Relaxed structures: Fm-3m Xe(110) on Cmc21 Mg2PN3(100)

4 cells of Xe(110) on 4 of Mg2PN3(100), with [1-1-2] along [01-1]; the film is strained by +2.1% and −2.4% in the plane and +0.7% along its normal. The learned potential PET-MAD placed the film on the substrate, for up to three pairs of terminations. DFT then relaxed up to 6 Å on each side of the interface, with the rest of the substrate held and the rest of the film rigid, and the same atoms of each slab alone.

The interface (Mg64N96P32Xe36), relaxed in r2SCAN+rVV10:
228
Lattice="4.6866 5.6369 0 -9.3732 11.2738 0 0 0 51.84" pbc="T T F"
Mg 0.037 3.744 6.727
Mg -2.306 7.534 6.726
Mg 2.381 7.534 6.726
Mg -4.649 9.381 6.727
Mg 0.037 9.381 6.727
Mg -6.992 13.171 6.726
Mg -2.306 13.171 6.726
Mg -4.649 15.018 6.727
N -0.215 1.73 6.83
N -2.558 3.909 6.831
N 2.129 3.909 6.831
N -4.902 7.367 6.83
N -0.215 7.367 6.83
N -7.244 9.546 6.831
N -2.558 9.546 6.831
N -4.902 13.004 6.83
P 0.104 0.933 8.197
P -2.24 4.706 8.199
P 2.447 4.706 8.199
N -0.573 5.025 8.222
N 4.113 5.025 8.222
N -2.916 6.251 8.221
N 1.771 6.251 8.221
P -4.583 6.57 8.197
P 0.104 6.57 8.197
P -6.926 10.343 8.199
P -2.24 10.343 8.199
N -5.26 10.662 8.222
N -0.573 10.662 8.222
N -7.603 11.888 8.221
N -2.916 11.888 8.221
P -4.583 12.207 8.197
N -0.231 1.713 9.586
N -2.575 3.925 9.586
N 2.111 3.925 9.586
N -4.918 7.35 9.586
N -0.231 7.35 9.586
N -7.262 9.562 9.586
N -2.575 9.562 9.586
N -4.917 12.987 9.586
Mg -0.009 3.761 9.813
Mg -2.352 7.513 9.815
Mg 2.335 7.513 9.815
Mg -4.696 9.398 9.813
Mg -0.009 9.398 9.813
Mg -7.039 13.15 9.815
Mg -2.352 13.15 9.815
Mg -4.696 15.035 9.813
Mg -0.007 0.936 11.488
Mg -2.35 4.701 11.488
Mg 2.336 4.701 11.488
Mg -4.694 6.573 11.488
Mg -0.007 6.573 11.488
Mg -7.037 10.338 11.488
Mg -2.35 10.338 11.488
Mg -4.694 12.21 11.488
N -0.237 4.527 11.711
N -2.58 6.746 11.711
N 2.107 6.747 11.711
N -4.923 10.164 11.711
N -0.237 10.164 11.711
N -7.266 12.383 11.711
N -2.58 12.383 11.711
N -4.923 15.801 11.711
N -0.58 2.199 13.074
N 1.763 3.438 13.074
P 0.101 3.732 13.074
P -2.243 7.542 13.074
P 2.444 7.542 13.074
N -5.267 7.836 13.074
N -0.58 7.836 13.074
N -2.923 9.075 13.074
N 1.763 9.075 13.074
P -4.586 9.368 13.074
P 0.101 9.368 13.074
P -6.929 13.179 13.074
P -2.243 13.179 13.074
N -5.267 13.472 13.074
N -2.923 14.712 13.074
P -4.586 15.005 13.074
N -0.237 4.527 14.437
N -2.58 6.746 14.437
N 2.107 6.747 14.437
N -4.923 10.164 14.437
N -0.237 10.164 14.437
N -7.266 12.383 14.437
N -2.58 12.383 14.437
N -4.923 15.801 14.437
Mg -0.007 0.936 14.659
Mg -2.35 4.701 14.659
Mg 2.336 4.701 14.659
Mg -4.694 6.573 14.659
Mg -0.007 6.573 14.659
Mg -7.037 10.338 14.659
Mg -2.35 10.338 14.659
Mg -4.694 12.21 14.659
Mg -0.007 3.755 16.338
Mg -2.35 7.519 16.338
Mg 2.336 7.519 16.338
Mg -4.694 9.392 16.338
Mg -0.007 9.392 16.338
Mg -7.037 13.156 16.338
Mg -2.35 13.156 16.338
Mg -4.694 15.029 16.338
N -0.237 1.709 16.56
N -2.58 3.928 16.56
N 2.107 3.928 16.56
N -4.923 7.346 16.56
N -0.237 7.346 16.56
N -7.266 9.565 16.56
N -2.58 9.565 16.56
N -4.923 12.983 16.56
P 0.101 0.913 17.923
P -2.243 4.724 17.923
P 2.444 4.724 17.923
N -0.58 5.017 17.923
N 4.107 5.017 17.923
N -2.923 6.257 17.923
N 1.763 6.257 17.923
P -4.586 6.55 17.923
P 0.101 6.55 17.923
P -6.929 10.361 17.923
P -2.243 10.361 17.923
N -5.267 10.654 17.923
N -0.58 10.654 17.923
N -7.61 11.894 17.923
N -2.923 11.894 17.923
P -4.586 12.187 17.923
N -0.237 1.709 19.286
N -2.58 3.928 19.286
N 2.107 3.928 19.286
N -4.923 7.346 19.286
N -0.237 7.346 19.286
N -7.266 9.565 19.286
N -2.58 9.565 19.286
N -4.923 12.983 19.286
Mg -0.011 3.755 19.512
Mg -2.354 7.517 19.512
Mg 2.331 7.516 19.516
Mg -4.701 9.395 19.515
Mg -0.013 9.393 19.514
Mg -7.044 13.154 19.513
Mg -2.356 13.155 19.512
Mg -4.698 15.03 19.512
Mg -0.02 0.944 21.188
Mg -2.354 4.693 21.182
Mg 2.333 4.689 21.187
Mg -4.696 6.578 21.182
Mg -0.011 6.573 21.186
Mg -7.053 10.334 21.189
Mg -2.355 10.339 21.181
Mg -4.702 12.219 21.182
N -0.235 4.52 21.424
N -2.577 6.74 21.419
N 2.114 6.739 21.429
N -4.927 10.171 21.426
N -0.239 10.167 21.424
N -7.268 12.386 21.424
N -2.584 12.39 21.423
N -4.913 15.801 21.422
N -0.577 2.197 22.797
N 1.766 3.431 22.789
P 0.098 3.741 22.811
P -2.245 7.527 22.801
P 2.441 7.526 22.814
N -5.263 7.843 22.774
N -0.579 7.836 22.779
N -2.917 9.071 22.767
N 1.767 9.069 22.773
P -4.58 9.382 22.802
P 0.101 9.378 22.804
P -6.924 13.164 22.808
P -2.241 13.171 22.806
N -5.26 13.478 22.78
N -2.92 14.715 22.8
P -4.589 15.023 22.812
N -0.224 4.541 24.182
N -2.575 6.739 24.176
N 2.106 6.743 24.188
N -4.879 10.172 24.185
N -0.216 10.167 24.183
N -7.228 12.361 24.181
N -2.549 12.371 24.181
N -4.929 15.817 24.177
Mg 0.053 0.913 24.276
Mg -2.32 4.718 24.262
Mg 2.367 4.729 24.266
Mg -4.665 6.554 24.261
Mg 0.026 6.562 24.275
Mg -2.317 10.344 24.271
Mg -6.961 10.35 24.28
Mg -4.645 12.193 24.262
Xe 0.151 2.087 27.295
Xe -2.962 14.828 27.257
Xe -0.708 6.425 27.479
Xe -2.036 10.548 27.504
Xe -5.495 12.053 29.414
Xe 2.707 4.867 29.456
Xe -4.316 7.731 29.528
Xe 1.537 9.23 29.526
Xe 0.351 2.114 31.676
Xe -0.784 6.36 31.735
Xe -2.005 10.585 31.739
Xe -3.125 14.822 31.667
Xe 2.718 4.941 33.88
Xe -4.312 7.759 33.88
Xe 1.546 9.169 33.88
Xe -5.484 11.987 33.88
Xe 0.374 2.122 36.06
Xe -0.797 6.35 36.06
Xe -1.969 10.578 36.06
Xe -3.14 14.806 36.06
Xe 2.718 4.941 38.24
Xe -4.312 7.759 38.24
Xe 1.546 9.169 38.24
Xe -5.484 11.987 38.24
Xe 0.362 2.136 40.508
Xe -0.81 6.364 40.508
Xe -1.982 10.592 40.508
Xe -3.153 14.819 40.508
Xe 2.695 4.959 42.724
Xe -4.335 7.778 42.724
Xe 1.524 9.187 42.724
Xe -5.506 12.005 42.724
Xe 0.387 2.098 45.043
Xe -0.785 6.326 45.043
Xe -1.956 10.553 45.043
Xe -3.128 14.781 45.043

The strained slab of Fm-3m Xe(110) alone (Xe36), relaxed in r2SCAN+rVV10:
36
Lattice="4.6866 5.6369 0 -9.3732 11.2738 0 0 0 32" pbc="T T F"
Xe 0.368 2.114 7.031
Xe -0.797 6.354 7.029
Xe -1.974 10.581 7.043
Xe -3.146 14.798 7.051
Xe 2.704 4.94 9.323
Xe -4.31 7.761 9.325
Xe 1.546 9.17 9.319
Xe -5.503 11.987 9.331
Xe 0.372 2.118 11.547
Xe -0.793 6.35 11.546
Xe -1.966 10.578 11.538
Xe -3.141 14.798 11.541
Xe 2.721 4.94 13.807
Xe -4.309 7.758 13.807
Xe 1.549 9.168 13.807
Xe -5.481 11.986 13.807
Xe 0.378 2.121 15.987
Xe -0.794 6.349 15.987
Xe -1.966 10.577 15.987
Xe -3.137 14.805 15.987
Xe 2.721 4.94 18.167
Xe -4.309 7.758 18.167
Xe 1.549 9.168 18.167
Xe -5.481 11.986 18.167
Xe 0.365 2.135 20.436
Xe -0.807 6.363 20.436
Xe -1.978 10.591 20.436
Xe -3.15 14.818 20.436
Xe 2.699 4.958 22.651
Xe -4.331 7.777 22.651
Xe 1.527 9.186 22.651
Xe -5.503 12.004 22.651
Xe 0.39 2.097 24.971
Xe -0.781 6.325 24.971
Xe -1.953 10.552 24.971
Xe -3.125 14.78 24.971
